Relaxed surfaces of Zr2TaC2 (C2/c)

Miller indices refer to the conventional cell with roughly a = 5.6 Å, b = 10.0 Å, c = 5.6 Å, beta = 107.9°. A slab's termination, or an adsorbate's site, needn't be the most stable one. Unless it was free, the lattice is the bulk crystal's, which may come from another functional.

A (10-1) slab (16 C, 8 Ta and 16 Zr atoms), relaxed in r2SCAN:
40
Lattice="6.5836 0 0 0 9.9515 0 0 0 21.8823" pbc="T T F"
C 0.879 0.766 7.483
C 4.171 4.21 7.483
C 4.071 0.766 7.559
C 0.779 4.21 7.559
Zr 2.468 5.698 7.602
Zr 5.76 9.229 7.602
Ta 5.764 5.529 7.694
Ta 2.472 9.398 7.694
Zr 2.466 2.514 7.77
Zr 5.757 2.462 7.77
Ta 4.128 0.647 9.843
Zr 0.808 0.782 9.849
Zr 4.1 4.193 9.849
Ta 0.837 4.329 9.843
C 2.435 5.769 9.833
C 5.79 5.757 9.757
Zr 4.11 7.427 9.844
Zr 0.818 7.5 9.844
C 2.498 9.17 9.757
C 5.727 9.158 9.833
C 4.141 0.793 12.05
Zr 2.467 2.451 12.039
Zr 5.759 2.524 12.039
C 0.849 4.182 12.05
Ta 2.448 5.622 12.039
Zr 5.768 5.758 12.033
Zr 2.476 9.169 12.033
Ta 5.74 9.305 12.039
C 0.787 0.781 12.126
C 4.079 4.195 12.126
Zr 0.819 7.438 14.112
Zr 4.111 7.489 14.112
Ta 0.813 0.553 14.189
Ta 4.104 4.422 14.189
Zr 4.109 0.722 14.28
Zr 0.817 4.253 14.28
C 2.506 5.742 14.323
C 5.798 9.186 14.323
C 5.698 5.742 14.399
C 2.406 9.185 14.399

A (10-1) slab with CO added as an adsorbate (17 C, 1 O, 8 Ta and 16 Zr atoms), relaxed in r2SCAN with the first 20 atoms held:
42
Lattice="6.5836 0 0 0 9.9515 0 0 0 21.8823" pbc="T T F"
C 0.879 0.766 6.233
C 4.171 4.21 6.233
C 4.071 0.766 6.309
C 0.779 4.21 6.309
Ta 5.764 5.529 6.444
Zr 2.468 5.698 6.352
Zr 5.76 9.229 6.352
Ta 2.472 9.398 6.444
Zr 2.466 2.514 6.52
Zr 5.757 2.462 6.52
C 5.79 5.757 8.507
C 2.498 9.17 8.507
Ta 4.128 0.647 8.593
Zr 0.808 0.782 8.599
Zr 4.1 4.193 8.599
Ta 0.837 4.329 8.593
C 2.435 5.769 8.583
Zr 4.11 7.427 8.594
Zr 0.818 7.5 8.594
C 5.727 9.158 8.583
C 4.134 0.798 10.803
Zr 2.461 2.451 10.753
Zr 5.765 2.523 10.823
C 0.858 4.184 10.809
Ta 2.461 5.602 10.811
Zr 5.783 5.771 10.773
Zr 2.463 9.166 10.797
Ta 5.727 9.312 10.775
C 0.772 0.779 10.89
C 4.098 4.185 10.878
Ta 4.197 4.331 12.937
Zr 0.833 7.429 12.914
Zr 4.097 7.465 12.925
Ta 0.719 0.647 12.988
Zr 4.096 0.755 13.028
C 5.772 9.177 13.043
Zr 0.791 4.17 13.084
C 2.518 5.73 13.087
C 5.711 5.769 13.122
C 5.622 2.565 13.234
C 2.334 9.214 13.165
O 0.188 2.32 14.132
